Relaxed crystal structures

Zn2Sc2O5 (R3m), relaxed in r2SCAN:
{"group": "R3m", "cell": {"a": 3.341, "c": 34.065}, "sites": [["Zn", "3a", 0, 0, 0], ["Zn", "3a", 0, 0, 0.1607], ["Sc", "3a", 0, 0, 0.4138], ["Sc", "3a", 0, 0, 0.5801], ["O", "3a", 0, 0, 0.0808], ["O", "3a", 0, 0, 0.2181], ["O", "3a", 0, 0, 0.3516], ["O", "3a", 0, 0, 0.4765], ["O", "3a", 0, 0, 0.9427]]}
